Relaxed crystal structures

HgIr2O6 (C2/m), relaxed in r2SCAN:
{"group": "C2/m", "cell": {"a": 5.178, "b": 9.221, "c": 4.806, "beta": 93.53}, "sites": [["Hg", "2a", 0, 0, 0], ["Ir", "4h", 0, 0.3346, 0.5], ["O", "4i", 0.3632, 0, 0.2759], ["O", "8j", 0.1983, 0.185, 0.7137]]}

SrRu2O6 (R32), relaxed in r2SCAN:
{"group": "R32", "cell": {"a": 5.413, "c": 13.206}, "sites": [["Sr", "3a", 0, 0, 0], ["Ru", "6c", 0, 0, 0.2499], ["O", "9d", 0.463, 0, 0], ["O", "9e", 0.5435, 0, 0.5]]}

ThTc2O6 (R32), relaxed in r2SCAN:
{"group": "R32", "cell": {"a": 5.505, "c": 13.23}, "sites": [["Th", "3a", 0, 0, 0], ["Tc", "6c", 0, 0, 0.248], ["O", "9d", 0.4117, 0, 0], ["O", "9e", 0.5703, 0, 0.5]]}

SnTc2O6 (C2/m), relaxed in r2SCAN:
{"group": "C2/m", "cell": {"a": 4.724, "b": 8.784, "c": 4.776, "beta": 91.58}, "sites": [["Sn", "2a", 0, 0, 0], ["Tc", "4h", 0, 0.3214, 0.5], ["O", "4i", 0.3365, 0, 0.281], ["O", "8j", 0.1725, 0.1672, 0.7551]]}

CaOs2O6 (R32), relaxed in r2SCAN:
{"group": "R32", "cell": {"a": 5.367, "c": 13.035}, "sites": [["Ca", "3a", 0, 0, 0], ["Os", "6c", 0, 0, 0.2493], ["O", "9d", 0.424, 0, 0], ["O", "9e", 0.5697, 0, 0.5]]}

PbOs2O6 (R32), relaxed in r2SCAN:
{"group": "R32", "cell": {"a": 5.458, "c": 13.329}, "sites": [["Pb", "3a", 0, 0, 0], ["Os", "6c", 0, 0, 0.2497], ["O", "9d", 0.4628, 0, 0], ["O", "9e", 0.5388, 0, 0.5]]}

SrOs2O6 (C2/m), relaxed in r2SCAN:
{"group": "C2/m", "cell": {"a": 12.183, "b": 7.481, "c": 5.623, "beta": 115.09}, "sites": [["Sr", "4i", 0.171, 0, 0.4098], ["Os", "8j", 0.1118, 0.2568, 0.8569], ["O", "4g", 0, 0.2931, 0], ["O", "4h", 0, 0.1999, 0.5], ["O", "4i", 0.1087, 0, 0.926], ["O", "4i", 0.3798, 0, 0.2182], ["O", "8j", 0.245, 0.2803, 0.2212]]}
